Relaxed structures: amorphous SiO2/HfO2 with an oxide layer of 50% Mg and 50% Pm

Each slab has the added oxide between SiO2 below and HfO2 above. Learned potentials melted, quenched and relaxed it. DFT then relaxed only its middle, for up to 12 steps.

A slab (Hf24Mg4O106Pm4Si24), relaxed in r2SCAN:
162
Lattice="10.5 0 0 0 10.5 0 0 0 29" pbc="T T F"
O 5.556 5.339 5.411
O 2.915 6.08 5.438
O 4.749 7.971 5.532
O 3.831 10.454 5.451
O 6.627 9.704 5.554
O 1.243 9.675 5.685
Si 4.431 6.442 5.917
O 7.293 3.114 5.963
O 9.223 9.119 5.953
Si 5.069 9.499 5.99
O 1.045 4.351 6.072
O 0.517 7.113 6.07
Si 2.395 0.167 6.249
O 1.891 1.73 6.304
Si 1.555 5.878 6.327
O 9.864 2.401 6.375
Si 6.113 4.17 6.41
Si 0.204 8.68 6.462
Si 7.862 9.688 6.631
Si 0.844 2.901 6.808
Si 8.362 2.306 6.941
O 4.822 3.277 6.882
O 8.015 0.734 7.12
O 4.457 6.346 7.531
O 5.171 9.845 7.589
O 6.718 4.893 7.748
O 2.683 10.059 7.735
O 7.599 8.615 7.846
O 1.917 5.953 7.909
O 0.293 8.938 8.069
O 8.348 3.036 8.412
O 0.941 3.118 8.422
Si 4.509 2.993 8.461
Si 3.371 5.82 8.593
Si 4.021 10.445 8.571
O 3.85 1.557 8.661
Si 7.117 3.914 8.992
O 3.652 4.265 9.011
O 5.871 2.957 9.339
O 0.01 6.615 9.505
Si 0.163 8.249 9.494
Si 7.751 8.574 9.496
O 3.373 6.735 9.919
Si 0.676 2.759 9.997
O 7.406 7.077 10.027
O 9.277 8.879 10.002
O 3.707 10.171 10.144
O 7.648 4.573 10.343
O 6.861 9.652 10.299
O 1.468 8.572 10.386
O 1.934 1.863 10.491
O 9.812 2.054 10.526
O 0.622 4.231 10.685
Si 0.222 5.753 10.866
Si 3.089 0.902 11.107
Si 2.492 7.482 11.069
Si 7.759 5.971 11.164
O 9.349 6.095 11.707
O 1.424 6.394 11.75
O 4.298 1.6 11.875
Si 7.188 9.934 11.918
O 7.739 1.006 11.952
Si 9.16 1.84 12.038
O 3.372 7.977 12.271
O 2.348 0.164 12.418
O 6.899 5.906 12.472
O 8.166 8.859 12.531
O 5.793 9.777 12.717
O 10.267 0.915 12.767
O 8.857 3.163 12.89
Pm 6.024 3.159 13.145
Mg 9.547 7.763 13.107
O 4.475 4.691 13.214
Si 0.948 0.017 13.334
O 0.594 8.949 13.335
Pm 5.141 6.944 13.48
Hf 4.31 0.191 13.631
Mg 2.212 8.091 14.005
Mg 2.791 4.712 14.131
O 5.099 1.637 14.512
O 3.167 6.504 14.667
O 9.82 6.659 14.685
O 3.808 9.12 14.712
O 1.442 0.52 14.777
Pm 9.51 4.317 14.899
O 7.053 3.791 15.072
O 1.237 4.197 15.137
O 5.663 7.347 15.699
O 1.685 8.225 16.062
Hf 3.608 7.612 16.325
Hf 10.318 7.504 16.417
Hf 0.998 0.684 16.725
Si 6.937 3.779 16.679
O 9.817 1.628 16.796
Mg 1.801 4.273 17.047
O 8.356 4.573 17.042
O 8.46 7.261 17.17
Hf 6.646 8.125 17.231
O 7.382 9.897 17.157
O 2.013 2.27 17.273
O 7.063 2.313 17.412
O 10.175 9.448 17.366
O 5.643 4.368 17.453
O 0.367 5.942 17.494
O 3.54 6.093 17.62
O 4.575 8.879 17.67
Hf 8.383 0.79 18.052
O 1.85 10.407 18.59
Hf 8.43 5.681 18.768
O 6.602 6.792 18.765
Hf 4.937 5.681 19.024
O 1.991 4.367 19.052
O 1.826 7.928 19.334
Hf 0.223 9.227 19.318
Hf 3.529 9.268 19.313
Hf 6.149 2.68 19.357
Pm 2.199 2.177 19.547
Hf 1.001 5.954 19.472
O 7.204 1.068 19.591
O 7.18 4.3 19.589
O 9.794 0.47 19.683
O 9.85 4.658 19.738
O 9.711 7.446 19.718
O 4.092 0.67 19.838
O 4.435 3.861 19.849
O 4.315 7.495 19.913
O 0.533 2.36 21.482
O 5.783 2.36 21.48
O 0.534 5.86 21.484
O 5.784 5.861 21.481
O 0.537 9.354 21.486
O 5.785 9.357 21.482
O 3.256 2.368 21.675
O 8.506 2.358 21.674
O 3.255 5.87 21.677
O 8.507 5.863 21.678
O 3.256 9.365 21.677
O 8.508 9.359 21.677
Hf 4.372 0.616 21.963
Hf 9.622 0.61 21.964
Hf 4.371 4.118 21.963
Hf 9.621 4.111 21.964
Hf 4.374 7.617 21.966
Hf 9.626 7.611 21.969
Hf 1.786 2.366 23.066
Hf 7.034 2.359 23.064
Hf 1.786 5.866 23.069
Hf 7.037 5.86 23.067
Hf 1.789 9.364 23.07
Hf 7.037 9.359 23.067
O 0.491 0.616 23.439
O 5.739 0.614 23.438
O 0.49 4.116 23.439
O 5.74 4.114 23.438
O 0.495 7.611 23.445
O 5.744 7.611 23.44
O 2.932 0.617 23.488
O 8.181 0.61 23.488
O 2.933 4.117 23.49
O 8.181 4.108 23.487
O 2.938 7.618 23.496
O 8.186 7.611 23.494

A slab (Hf24Mg4O106Pm4Si24), relaxed in r2SCAN:
162
Lattice="10.5 0 0 0 10.5 0 0 0 28" pbc="T T F"
O 7.792 6.409 5.061
O 9.318 0.576 5.175
O 6.5 4.325 5.214
O 5.131 6.697 5.169
O 0.735 9.336 5.199
O 4.4 3.028 5.251
O 9.634 3.344 5.345
O 1.735 3.892 5.436
O 7.236 1.981 5.5
O 2.828 7.731 5.458
Si 6.416 5.857 5.636
O 10.344 5.91 5.552
Si 8.843 1.992 5.835
Si 5.953 2.95 5.816
O 9.013 8.357 5.815
Si 9.833 9.723 5.911
Si 0.259 4.372 5.956
Si 9.035 6.769 6.017
Si 2.049 9.017 6.056
Si 3.193 3.701 6.165
O 2.794 10.474 6.164
Si 3.943 6.858 6.272
O 3.531 5.275 6.645
O 3.059 2.506 7.287
O 6.294 5.914 7.265
O 9.304 1.963 7.404
O 5.747 2.725 7.405
Si 2.815 0.906 7.516
O 4.352 7.884 7.508
O 1.593 8.544 7.539
O 9.842 10.011 7.511
O 0.318 4.396 7.583
O 8.743 6.346 7.589
Si 10.226 0.905 8.238
O 1.346 0.961 8.207
O 3.918 0.04 8.402
Si 7.461 5.685 8.367
O 7.516 4.09 8.684
O 1.847 6.15 8.763
Si 4.136 8.936 8.799
Si 6.1 3.294 8.864
Si 1.581 7.757 8.941
Si 0.928 4.821 9.016
O 1.773 3.58 9.634
O 6.927 6.464 9.671
O 2.856 8.411 9.661
O 9.784 0.876 9.767
O 5.309 4.423 9.766
O 0.208 7.901 9.787
O 6.315 2.079 9.906
O 5.311 8.893 9.882
O 10.28 5.306 10.089
Si 5.967 5.639 10.713
O 3.779 2.181 10.804
Si 0.033 6.731 10.932
Si 2.3 2.835 11.002
Si 10.102 1.128 11.342
Si 5.303 1.815 11.259
Mg 7.716 3.214 11.279
O 1.213 1.671 11.477
Si 5.271 9.176 11.516
O 4.827 6.208 11.629
O 5.438 0.294 11.654
O 9.351 2.493 11.761
O 7.21 5.154 11.761
O 9.158 7.007 11.793
O 1.28 6.67 11.875
O 6.566 8.453 12.134
O 2.326 3.947 12.164
Mg 2.96 5.867 12.19
O 6.099 2.741 12.296
O 9.629 10.43 12.284
O 3.98 8.749 12.371
Mg 8.38 8.911 12.678
Si 8.345 5.944 12.778
Pm 0.414 3.359 13.444
O 9.058 4.672 13.389
Mg 5.648 7.043 13.417
O 7.773 6.902 13.918
O 3.091 6.401 14.081
Pm 2.656 8.593 14.195
O 0.553 9.194 14.239
Pm 6.75 3.479 14.492
O 5.498 5.386 14.543
O 7.907 9.652 14.511
O 0.839 1.544 14.743
O 4.561 2.942 14.874
O 5.433 8.372 14.889
Hf 9.923 0.037 15.032
O 8.589 1.853 15.044
O 1.776 4.001 15.098
Hf 3.672 4.799 15.221
Si 6.452 9.646 15.233
O 5.64 0.518 15.314
O 7.892 4.431 16.298
Pm 8.373 7.135 16.387
Hf 1.451 2.494 16.499
Hf 4.712 1.845 16.573
O 3.284 8.814 16.557
O 9.731 9.094 16.576
Hf 4.925 7.598 16.838
O 6.72 9.09 16.788
Hf 8.648 2.438 16.932
O 10.314 3.68 16.883
O 3.785 5.963 16.928
O 2.801 0.95 16.973
O 10.412 1.06 17.04
O 3.336 3.438 16.986
O 6.452 2.717 17.071
O 6.432 6.428 17.321
O 8.194 0.723 18.099
Hf 6.927 4.639 18.126
O 5.019 0.551 18.235
O 8.79 5.927 18.209
Hf 3.207 9.902 18.201
Hf 9.976 9.967 18.313
O 1.438 5.868 18.358
Hf 3.093 4.731 18.52
Hf 10.337 4.797 18.587
Hf 6.728 10.06 18.612
O 4.881 8.5 18.699
O 1.532 3.269 18.801
O 8.504 3.4 18.837
O 1.377 9.347 18.771
O 5.04 4.204 18.885
O 8.405 8.74 18.854
O 3.211 1.482 20.41
O 6.712 1.483 20.412
O 10.214 1.481 20.41
O 3.214 6.733 20.402
O 6.715 6.733 20.404
O 10.214 6.732 20.402
O 3.211 4.008 20.597
O 6.712 4.009 20.6
O 10.214 4.008 20.6
O 3.219 9.261 20.599
O 6.717 9.262 20.596
O 10.213 9.26 20.6
Hf 1.462 2.891 20.892
Hf 4.961 2.893 20.889
Hf 8.462 2.893 20.891
Hf 1.466 8.145 20.883
Hf 4.967 8.145 20.883
Hf 8.464 8.144 20.885
Hf 3.216 0.228 21.993
Hf 6.715 0.229 21.993
Hf 10.214 0.228 21.994
Hf 3.213 5.481 21.985
Hf 6.714 5.481 21.987
Hf 10.215 5.48 21.987
O 1.461 1.521 22.368
O 4.959 1.525 22.366
O 8.466 1.523 22.366
O 1.464 4.331 22.417
O 4.961 4.335 22.411
O 8.463 4.333 22.415
O 1.462 6.773 22.355
O 4.964 6.776 22.357
O 8.466 6.774 22.359
O 1.466 9.579 22.413
O 4.969 9.582 22.415
O 8.462 9.58 22.418

A slab (Hf24Mg4O106Pm4Si24), relaxed in r2SCAN:
162
Lattice="10.5 0 0 0 10.5 0 0 0 29" pbc="T T F"
O 3.676 7.601 5.311
O 3.082 10.198 5.445
O 5.307 5.463 5.527
O 2.122 2.226 5.608
O 2.661 4.949 5.602
O 0.123 4.007 5.803
O 5.762 9.239 5.818
Si 3.829 6.07 5.908
O 0.396 0.261 6.036
Si 4.127 9.036 5.99
O 7.866 4.524 6.06
O 7.292 7.121 6.051
O 8.358 9.813 6.115
Si 1.979 0.696 6.184
O 8.884 2.026 6.161
Si 1.704 3.715 6.165
Si 6.698 5.622 6.407
Si 9.169 3.607 6.485
Si 7.172 8.71 6.484
Si 9.377 0.523 6.613
O 3.804 6.419 7.491
O 4.008 9.13 7.607
O 2.336 0.606 7.779
O 1.901 3.538 7.767
O 6.119 5.39 7.959
O 9.402 3.874 8.07
O 7.287 8.563 8.118
O 9.405 0.626 8.24
O 8.967 6.445 8.354
Si 3.455 10.267 8.602
Si 4.685 5.792 8.682
Si 9.754 5.168 8.975
O 0.86 5.498 9.027
Si 8.414 7.812 9.028
O 4.608 0.813 9.125
Si 2.011 4.323 9.178
O 3.582 4.794 9.411
O 9.399 8.964 9.531
Si 8.926 0.048 9.634
O 7.357 0.46 9.675
O 5.026 6.871 9.808
O 2.813 9.515 9.877
Si 5.824 0.461 10.199
O 9.172 4.975 10.435
O 7.532 7.464 10.386
O 1.636 3.4 10.456
O 5.625 9.382 10.567
Si 5.989 7.821 10.673
O 9.695 0.624 10.901
O 2.574 7.198 11.335
Si 2.482 8.794 11.303
O 5.738 1.492 11.437
O 7.795 3.141 11.714
O 5.311 4.132 11.783
O 1.036 9.361 11.763
Si 8.892 4.316 11.871
Si 1.237 3.052 12.02
Si 0.147 0.158 12.147
Si 6.239 2.896 12.143
O 5.569 7.442 12.206
O 1.159 1.452 12.308
O 10.291 3.683 12.376
Pm 3.759 5.58 12.365
O 3.559 9.34 12.452
O 8.383 5.499 12.843
O 2.361 3.763 12.956
Si 4.708 8.471 13.219
O 9.726 10.252 13.398
O 6.267 2.674 13.779
O 5.825 9.437 13.833
O 3.909 7.352 14.11
Pm 8.07 8.648 14.113
Si 8.186 5.621 14.49
Mg 2.681 3.116 14.784
O 6.705 6.164 14.81
O 8.149 1.269 14.876
Si 7.452 2.7 14.937
O 9.254 6.796 14.904
O 8.379 4.043 14.953
Mg 2.488 8.325 15.125
Mg 10.021 0.808 15.2
O 1.162 1.947 15.334
O 0.909 9.617 15.516
Pm 5.715 0.317 15.74
O 3.748 4.476 15.782
O 3.771 1.865 16.026
Mg 5.194 5.868 16.037
O 3.676 9.66 15.952
O 7.339 9.096 16.062
O 6.616 2.622 16.335
Hf 2.179 0.566 16.37
O 2.397 7.379 16.856
Pm 0.032 7.946 17.076
O 9.866 1.356 17.51
Hf 3.719 3.425 17.52
O 8.543 6.797 17.625
O 5.362 7.255 17.587
O 5.475 4.673 17.779
O 1.844 4.372 17.862
Hf 3.681 8.499 17.919
O 5.506 9.84 17.866
Hf 7.247 8.361 18.032
O 9.025 9.364 18.016
O 1.929 9.71 17.965
O 2.196 1.855 18.112
O 8.923 4.039 18.082
Hf 6.991 3.251 18.244
Hf 0.255 3.01 18.298
O 5.072 2.196 18.578
O 0.262 6.791 19.067
O 7.451 1.596 19.232
Hf 9.14 0.378 19.284
Hf 8.902 5.762 19.31
Hf 1.92 5.697 19.427
Hf 5.351 5.936 19.413
O 3.522 7.072 19.42
Hf 5.63 0.501 19.483
Hf 1.794 0.416 19.551
O 7.1 6.969 19.626
O 0.2 1.765 19.846
O 3.712 4.491 19.809
O 7.214 9.668 19.848
O 3.739 9.985 19.825
O 0.226 4.424 19.922
O 7.074 4.47 19.884
O 0.247 9.71 19.972
O 5.455 0.388 21.546
O 8.946 0.387 21.548
O 1.955 0.385 21.551
O 1.957 5.636 21.556
O 5.459 5.639 21.557
O 8.948 5.637 21.559
O 1.959 3.107 21.744
O 5.456 3.11 21.75
O 8.954 3.111 21.747
O 1.958 8.357 21.747
O 8.957 8.357 21.747
O 5.461 8.357 21.75
Hf 0.208 4.224 22.036
Hf 3.708 4.224 22.038
Hf 7.205 4.227 22.041
Hf 0.207 9.472 22.032
Hf 3.71 9.471 22.031
Hf 7.207 9.473 22.031
Hf 1.957 1.635 23.134
Hf 5.456 1.633 23.134
Hf 8.954 1.636 23.133
Hf 1.958 6.887 23.139
Hf 5.459 6.886 23.144
Hf 8.957 6.888 23.143
O 0.2 0.34 23.504
O 3.709 0.337 23.504
O 7.202 0.34 23.505
O 0.208 5.59 23.511
O 3.708 5.59 23.513
O 7.205 5.59 23.521
O 0.208 2.78 23.556
O 3.705 2.779 23.563
O 7.205 2.782 23.564
O 0.208 8.033 23.562
O 3.708 8.032 23.561
O 7.21 8.035 23.566

A slab (Hf24Mg4O106Pm4Si24), relaxed in r2SCAN:
162
Lattice="10.5 0 0 0 10.5 0 0 0 29" pbc="T T F"
O 2.317 4.683 5.367
O 10.159 4.002 5.53
O 4.77 3.497 5.561
O 4.715 6.122 5.638
O 7.372 3.883 5.919
Si 3.841 4.795 5.96
O 1.594 2.268 6.141
Si 1.159 3.825 6.156
O 6.919 7.622 6.172
O 6.469 1.469 6.393
Si 6.066 3.047 6.444
O 2.811 0.039 6.513
Si 8.874 3.632 6.481
O 8.157 9.908 6.514
Si 5.41 7.195 6.648
O 4.389 8.449 6.716
O 8.982 2.022 6.775
O 9.612 7.793 6.928
Si 7.846 0.887 7.07
Si 8.081 8.376 7.055
Si 2.26 1.358 7.29
Si 3.17 9.232 7.407
O 3.602 4.779 7.559
O 1.856 8.238 7.573
O 1.033 4.197 7.743
O 8.996 4.578 7.804
O 5.712 3.369 8.016
Si 0.318 7.854 8.049
O 3.384 2.216 8.102
O 5.585 6.609 8.163
O 1.217 0.791 8.393
Si 4.162 3.597 8.501
O 7.567 8.204 8.615
O 7.768 0.681 8.656
Si 10.361 4.846 8.657
O 0.245 6.421 8.822
O 3.718 9.927 8.783
O 10.392 9.069 9.025
Si 6.718 6.942 9.281
O 7.596 5.589 9.541
Si 0.495 10.485 9.582
O 3.912 3.984 10.028
Si 7.7 1.322 10.125
O 9.98 1.069 10.16
O 9.973 4.389 10.174
O 6.055 1.525 10.347
O 8.064 2.902 10.405
Si 3.309 9.873 10.393
Si 8.309 4.497 10.479
O 1.707 9.95 10.564
O 6.072 7.235 10.719
O 3.979 8.614 11.155
O 8.002 0.256 11.314
O 3.861 0.629 11.261
Mg 0.042 2.528 11.325
Si 3.261 3.702 11.494
O 1.903 2.924 11.58
Si 5.14 1.479 11.651
Si 5.266 7.973 11.924
O 7.976 5.003 11.968
O 4.579 2.912 12.231
O 3.163 5.111 12.288
O 6.405 9.013 12.505
Si 7.27 10.336 12.66
O 6.108 1.013 12.935
O 10.332 1.389 12.952
O 10.013 4.057 13.083
O 4.852 7.18 13.239
Si 8.93 5.24 13.294
O 9.521 6.726 13.493
O 8.427 10.083 13.807
Si 2.968 5.394 13.865
Si 9.969 0.219 13.995
Pm 6.168 3.506 14.131
O 0.593 9.572 14.21
O 2.296 6.825 14.256
Mg 0.511 7.649 14.306
Hf 0.571 2.857 14.362
O 7.811 5.146 14.495
O 1.936 4.358 14.591
O 4.311 5.101 14.755
O 2.271 1.823 14.88
O 7.755 2.198 14.92
O 3.452 9.368 14.996
Hf 4.177 7.585 15.223
Pm 7.871 7.291 15.316
O 10.235 1.08 15.369
O 5.091 2.368 15.604
Hf 2.069 0.072 15.718
Mg 3.412 3.239 15.713
O 5.932 8.406 15.672
O 10.285 3.611 16.006
Pm 5.715 0.276 16.214
O 9.983 7.421 16.195
Hf 8.81 2.2 16.509
Pm 1.187 5.46 16.843
O 3.248 6.916 16.92
O 7.964 0.434 17.114
O 3.561 0.409 17.183
O 1.018 10.339 17.322
O 2.626 3.819 17.36
O 7.681 7.084 17.597
O 7.844 3.531 17.679
O 1.087 7.418 18.244
Hf 9.667 7.549 18.229
O 5.857 0.053 18.513
O 9.996 5.417 18.492
O 9.979 1.978 18.666
O 4.815 8.076 18.81
O 5.022 5.15 18.9
Hf 2.966 7.374 18.938
O 9.659 9.482 18.969
Hf 7.8 0.12 19.069
Hf 0.688 0.358 19.093
Hf 4.011 0.452 19.124
O 4.764 2.337 19.126
Mg 6.314 3.564 19.079
Hf 3.468 3.875 19.121
Hf 6.374 6.966 19.11
Hf 9.091 3.827 19.208
O 2.247 1.746 19.633
O 2.377 9.315 19.605
O 7.508 5.22 19.734
O 2.354 5.512 19.658
O 7.329 8.718 19.73
O 7.535 2.042 19.756
O 3.609 0.192 21.305
O 8.86 0.185 21.313
O 3.607 3.694 21.31
O 8.858 3.691 21.313
O 3.602 7.201 21.308
O 8.854 7.19 21.312
O 1.083 0.193 21.5
O 6.334 0.192 21.506
O 1.081 3.694 21.501
O 6.334 3.692 21.507
O 1.078 7.195 21.501
O 6.329 7.192 21.504
Hf 2.199 1.943 21.791
Hf 7.449 1.942 21.799
Hf 2.196 5.446 21.792
Hf 7.446 5.444 21.798
Hf 2.198 8.944 21.79
Hf 7.447 8.942 21.797
Hf 4.862 0.191 22.891
Hf 10.117 0.189 22.893
Hf 4.862 3.691 22.894
Hf 10.114 3.691 22.894
Hf 4.859 7.194 22.892
Hf 10.112 7.192 22.894
O 0.763 1.941 23.314
O 3.57 1.945 23.262
O 6.011 1.942 23.32
O 8.823 1.944 23.268
O 0.761 5.443 23.317
O 3.567 5.448 23.263
O 6.007 5.443 23.32
O 8.82 5.444 23.267
O 0.762 8.943 23.317
O 3.569 8.948 23.263
O 6.01 8.94 23.319
O 8.82 8.941 23.27

A slab (Hf24Mg4O106Pm4Si24), relaxed in r2SCAN:
162
Lattice="10.5 0 0 0 10.5 0 0 0 29" pbc="T T F"
O 1.498 8.148 5.291
O 4.139 8.991 5.421
O 9.318 9.075 5.393
O 3.448 6.298 5.711
O 6.758 9.815 5.66
Si 2.994 7.885 5.894
Si 0.307 8.926 6.082
O 0.81 10.486 6.185
Si 5.265 9.789 6.347
Si 8.231 9.89 6.319
O 5.073 0.924 6.521
O 8.931 0.849 6.711
O 4.364 3.748 6.752
O 0.397 2.699 6.963
Si 3.603 5.219 6.972
Si 0.012 1.104 7.074
Si 4.455 2.186 7.358
O 2.082 4.79 7.402
O 2.825 8.132 7.502
O 10.45 8.149 7.5
O 2.952 1.601 7.557
O 5.263 8.869 7.724
O 8.076 9.159 7.752
Si 1.056 3.74 8.072
O 4.382 6.175 8.079
O 8.307 6.559 8.171
Si 9.045 8.014 8.33
Si 4.171 7.804 8.36
O 0.596 0.721 8.572
O 5.297 2.321 8.757
Si 2.056 1.378 8.89
O 6.665 4.502 8.872
O 10.365 4.466 8.878
O 1.832 2.942 9.282
Si 7.529 5.777 9.366
Si 6.287 3.175 9.71
O 6.443 6.806 9.925
O 9.226 8.506 9.893
O 4.09 7.978 9.976
O 2.812 0.605 10.055
O 7.477 2.141 10.101
Si 10.168 4.874 10.464
O 8.577 5.346 10.513
O 0.605 6.194 10.781
Si 9.69 9.711 10.836
Si 5.442 7.539 10.929
O 5.512 3.517 11.083
O 6.143 8.963 11.229
Mg 2.546 9.352 11.159
O 0.659 9.791 11.231
O 8.62 0.251 11.34
O 10.427 3.679 11.473
Si 7.62 1.546 11.625
Pm 3.959 1.866 11.674
O 6.197 0.853 12.157
O 5.104 6.696 12.234
O 3.99 10.118 12.243
Si 1.082 6.742 12.264
O 2.284 7.801 12.34
Si 5.567 9.843 12.474
O 7.851 2.756 12.63
O 3.464 3.489 12.99
O 1.65 5.436 13.018
O 10.174 7.196 12.997
Pm 6.207 4.598 13.136
Pm 9.945 3.281 13.584
O 8.512 5.191 13.679
Mg 3.932 7.669 13.729
O 5.789 9.047 13.813
O 9.643 1.088 13.898
Si 2.738 4.599 13.884
Si 9.2 6.569 14.166
O 3.998 5.54 14.447
O 8.121 7.571 14.813
O 4.239 1.004 14.946
O 1.661 3.926 14.92
O 5.813 3.569 15.059
O 7.361 0.634 15.346
Si 9.027 0.561 15.268
O 3.586 8.796 15.333
Mg 6.894 9.119 15.361
O 10.187 6.38 15.505
O 9.501 9.604 15.762
Si 3.704 10.309 15.948
Hf 5.746 1.865 16.085
O 9.613 1.57 16.417
O 2.607 6.111 16.519
Hf 0.967 4.989 16.58
Hf 4.602 5.009 16.555
Hf 9.208 7.86 16.713
O 9.386 4.141 16.823
Mg 2.428 8.117 16.901
O 2.35 10.338 16.866
O 4.891 0.119 17.112
O 4.475 3.097 17.198
O 6.36 5.531 17.178
O 7.378 8.587 17.162
Si 8.969 2.703 17.377
O 7.34 2.594 17.605
O 1.273 3.366 17.655
O 0.484 8.353 17.726
O 3.831 8.358 18.276
Pm 0.785 0.421 18.464
O 4.001 5.252 18.505
O 0.436 5.737 18.451
O 8.689 6.995 18.622
O 7.653 0.231 18.778
O 9.612 2.233 18.849
O 2.782 1.552 18.973
Hf 7.23 5.474 19.031
Hf 3.954 10.355 19.074
Hf 3.929 3.188 19.19
Hf 7.385 8.774 19.161
Hf 0.362 3.951 19.31
O 5.282 1.586 19.47
Hf 7.191 1.838 19.638
Hf 4 6.921 19.594
O 6.132 7.016 19.57
Hf 0.279 7.493 19.577
O 5.916 4.034 19.837
O 2.104 9.698 19.842
O 8.897 4.418 19.872
O 9.333 9.09 19.904
O 5.604 9.488 19.936
O 2.224 4.04 19.996
O 2.105 7.079 20.029
O 0.414 0.438 21.497
O 3.899 0.43 21.492
O 7.418 0.432 21.497
O 0.415 5.687 21.492
O 3.915 5.683 21.495
O 7.397 5.686 21.497
O 0.409 3.164 21.695
O 3.908 3.154 21.678
O 7.403 3.159 21.684
O 0.414 8.41 21.684
O 3.912 8.406 21.686
O 7.415 8.41 21.694
Hf 2.162 4.277 21.976
Hf 5.654 4.279 21.98
Hf 9.156 4.275 21.977
Hf 2.162 9.527 21.978
Hf 5.662 9.521 21.976
Hf 9.165 9.528 21.983
Hf 0.41 1.691 23.081
Hf 3.906 1.69 23.073
Hf 7.406 1.693 23.075
Hf 0.414 6.943 23.075
Hf 3.911 6.939 23.079
Hf 7.41 6.939 23.081
O 5.656 0.399 23.439
O 2.163 5.65 23.447
O 9.159 5.649 23.443
O 2.158 0.399 23.453
O 9.164 0.401 23.455
O 2.163 2.841 23.504
O 5.653 2.839 23.504
O 9.152 2.84 23.503
O 5.656 5.647 23.458
O 2.161 8.091 23.505
O 5.66 8.089 23.506
O 9.166 8.089 23.507

A slab (Hf24Mg4O106Pm4Si24), relaxed in r2SCAN:
162
Lattice="10.5 0 0 0 10.5 0 0 0 29" pbc="T T F"
O 9.98 6.447 5.352
O 8.835 9.25 5.373
O 1.002 4.284 5.698
O 8.344 1.584 5.779
Si 9.176 7.733 5.99
O 3.7 4.014 6.116
O 8.813 4.104 6.094
O 5.351 8.254 6.146
O 4.013 0.08 6.154
O 2.123 1.965 6.219
Si 10.143 5.045 6.192
O 7.734 7.048 6.183
Si 8.335 0.041 6.302
O 6.27 3.27 6.364
Si 2.203 3.553 6.524
Si 7.845 2.907 6.615
O 1.362 9.98 6.578
O 6.756 10.362 6.641
O 5.545 5.747 6.734
Si 2.582 0.539 6.806
Si 5.262 9.753 6.77
Si 5.084 4.227 6.932
Si 6.294 7.138 6.864
O 10.095 8.07 7.287
O 9.394 0.018 7.557
Si 0.196 9.522 7.643
O 10.331 5.324 7.795
O 1.98 3.914 8.112
O 7.871 2.614 8.23
O 2.798 0.661 8.405
O 6.611 7.559 8.411
O 4.989 9.603 8.357
O 4.756 4.007 8.501
Si 0.583 4.335 8.841
O 10.26 2.956 9.014
O 0.914 9.46 9.091
Si 5.739 8.531 9.351
Si 8.783 2.49 9.54
Si 2.061 0.047 9.728
O 8.557 0.956 10.024
Si 4.452 3.925 10.062
O 0.661 5.194 10.198
O 4.652 7.708 10.184
O 6.928 9.212 10.21
O 3.78 2.48 10.421
O 3.59 5.228 10.421
O 6 1.004 10.744
O 8.299 3.463 10.738
O 3.429 10.372 10.664
Si 7.384 0.138 10.804
O 1.131 0.888 10.78
O 5.737 3.963 11.024
Si 4.412 1.129 11.086
Si 3.776 6.707 11.125
O 2.217 7.24 11.097
Si 0.996 6.221 11.426
Si 7.187 4.127 11.709
O 7.439 5.73 11.803
O 10.199 7.149 11.867
O 8.063 10.301 12.233
Si 0.825 1.099 12.372
Mg 9.698 9.111 12.453
O 10.143 2.197 12.558
O 1.449 5.206 12.625
O 4.396 6.563 12.569
O 4.468 1.263 12.694
O 2.028 2.018 13.118
O 7.047 3.519 13.217
Hf 8.622 6.511 13.166
O 0.552 10.238 13.153
Hf 0.519 3.742 13.54
O 9.492 4.95 13.822
Si 3.453 1.632 13.907
Pm 5.059 5.04 14.008
Pm 7.767 1.188 14.089
O 9.056 8.261 14.115
O 3.193 0.258 14.737
O 3.982 2.933 14.712
O 7.278 6.328 14.714
O 6.149 9.029 14.991
O 8.995 2.74 15.201
O 5.847 1.125 15.274
Mg 7.971 4.498 15.31
O 1.002 3.477 15.417
O 4.032 6.134 15.681
Hf 4.66 9.942 15.818
O 8.805 10.496 15.787
Hf 7.605 8.03 15.888
Pm 0.235 9.123 15.882
O 6.111 4.278 16.039
Si 10.113 3.315 16.245
O 1.48 7.127 16.511
Hf 5.262 2.539 16.583
O 9.489 4.738 16.677
Si 3.047 6.886 16.694
O 9.36 7.698 16.765
O 3.7 8.414 17.004
O 4.42 0.708 17.308
Mg 5.424 5.687 17.341
O 10.257 2.246 17.461
O 6.652 7.166 17.456
O 7.068 2.206 17.623
Hf 8.664 0.625 17.719
O 3.604 3.059 17.73
O 7.358 9.673 17.916
O 3.475 6.131 18.143
O 10.252 9.986 18.059
Pm 10.193 6.253 18.352
O 5.536 4.477 18.911
O 1.336 4.558 18.975
Hf 3.788 0.78 19.173
Hf 3.351 4.158 19.241
Hf 6.873 8.255 19.219
O 2.38 9.869 19.185
Hf 0.072 3.04 19.327
Hf 7.125 3.334 19.315
O 8.918 4.329 19.257
Hf 3.521 8.159 19.256
O 4.976 9.647 19.387
Mg 0.605 9.255 19.643
O 8.791 1.761 19.702
O 8.652 7.397 19.722
O 5.278 2.015 19.841
O 1.939 2.08 19.765
O 5.254 7.159 19.828
O 1.638 7.415 19.75
O 0.019 3.259 21.396
O 3.518 3.258 21.4
O 7.022 3.262 21.402
O 0.024 8.508 21.409
O 3.533 8.512 21.407
O 7.029 8.513 21.412
O 0.024 0.734 21.591
O 3.524 0.736 21.597
O 7.025 0.739 21.603
O 0.024 5.987 21.595
O 3.524 5.988 21.595
O 7.024 5.989 21.602
Hf 1.773 1.853 21.881
Hf 5.273 1.854 21.888
Hf 8.775 1.854 21.885
Hf 1.775 7.104 21.89
Hf 5.276 7.105 21.894
Hf 8.776 7.107 21.895
Hf 0.022 4.517 22.979
Hf 3.521 4.518 22.981
Hf 7.023 4.519 22.986
Hf 0.026 9.772 22.987
Hf 3.526 9.77 22.989
Hf 7.026 9.771 22.993
O 1.771 3.228 23.35
O 1.772 0.421 23.412
O 5.272 0.421 23.417
O 8.779 0.422 23.414
O 5.271 3.228 23.355
O 8.773 3.23 23.354
O 1.773 5.668 23.41
O 5.27 5.668 23.417
O 8.775 5.669 23.415
O 1.778 8.479 23.358
O 5.276 8.481 23.363
O 8.776 8.48 23.367
